Relaxed crystal structures

GeSi2H (P-3m1), relaxed in r2SCAN+rVV10:
{"group": "P-3m1", "cell": {"a": 3.886, "c": 11.332}, "sites": [["Ge", "2d", "1/3", "2/3", 0.0387], ["Si", "2d", "1/3", "2/3", 0.2509], ["Si", "2d", "1/3", "2/3", 0.6841], ["H", "2d", "1/3", "2/3", 0.5523]]}

InSnGeTe (P-3m1), relaxed in r2SCAN+rVV10:
{"group": "P-3m1", "cell": {"a": 4.317, "c": 15.936}, "sites": [["Sn", "2c", 0, 0, 0.0889], ["Ge", "2d", "1/3", "2/3", 0.1442], ["In", "2d", "1/3", "2/3", 0.3081], ["Te", "2d", "2/3", "1/3", 0.3939]]}

InSn2GeTe (P-3m1), relaxed in r2SCAN+rVV10:
{"group": "P-3m1", "cell": {"a": 4.392, "c": 19.513}, "sites": [["Sn", "2d", "1/3", "2/3", 0.0274], ["Sn", "2d", "1/3", "2/3", 0.172], ["Ge", "2c", 0, 0, 0.2154], ["In", "2c", 0, 0, 0.3496], ["Te", "2d", "2/3", "1/3", 0.4173]]}

InGe3Te (P-3m1), relaxed in r2SCAN+rVV10:
{"group": "P-3m1", "cell": {"a": 4.1, "c": 18.941}, "sites": [["Ge", "2d", "1/3", "2/3", 0.0206], ["Ge", "2d", "1/3", "2/3", 0.1502], ["Ge", "2c", 0, 0, 0.1919], ["In", "2c", 0, 0, 0.33], ["Te", "2d", "2/3", "1/3", 0.4085]]}

InSn2Ge2Te (P-3m1), relaxed in r2SCAN+rVV10:
{"group": "P-3m1", "cell": {"a": 4.309, "c": 23.036}, "sites": [["Sn", "2c", 0, 0, 0.0615], ["Ge", "2d", "1/3", "2/3", 0.1], ["Sn", "2d", "1/3", "2/3", 0.2147], ["Ge", "2d", "2/3", "1/3", 0.2528], ["In", "2d", "2/3", "1/3", 0.3665], ["Te", "2d", "1/3", "2/3", 0.4263]]}

InSnGeTe (P-3m1), relaxed in r2SCAN:
{"group": "P-3m1", "cell": {"a": 4.341, "c": 16.245}, "sites": [["Sn", "2c", 0, 0, 0.0876], ["Ge", "2d", "1/3", "2/3", 0.1419], ["In", "2d", "1/3", "2/3", 0.3034], ["Te", "2d", "2/3", "1/3", 0.3872]]}

InSnGeTe (R-3m), relaxed in r2SCAN+rVV10:
{"group": "R-3m", "cell": {"a": 4.322, "c": 47.544}, "sites": [["Sn", "6c", 0, 0, 0.0298], ["Ge", "6c", 0, 0, 0.3816], ["In", "6c", 0, 0, 0.4366], ["Te", "6c", 0, 0, 0.7986]]}
